Relaxed surfaces of ZrTe2 (P-3m1)

Miller indices refer to the conventional cell with roughly a = 4.0 Å, c = 7.0 Å. A slab's termination, or an adsorbate's site, needn't be the most stable one. Unless it was free, the lattice is the bulk crystal's, which may come from another functional.

A (0001) slab with Cl added as an adsorbate (ClTe12Zr6), relaxed in RPBE with the first 9 atoms held:
19
Lattice="0 6.9127 0 -5.9865 3.4563 0 0 0 25.304" pbc="T T F"
Te -1.996 1.152 4.939
Te -3.991 4.608 4.939
Te 0 4.608 4.939
Zr 0 0 6.752
Zr -1.996 3.456 6.752
Zr -3.991 6.913 6.752
Te -3.991 2.304 8.565
Te 0 2.304 8.565
Te -1.996 5.761 8.565
Te -1.982 1.16 14.205
Te -4.005 4.616 14.205
Te 0 4.593 14.205
Zr -2.036 3.48 16.017
Zr -3.95 6.936 16.017
Zr 0 6.866 16.017
Te 0 2.304 17.731
Te -3.991 2.304 17.842
Te -1.996 5.761 17.842
Cl 0 2.304 20.241
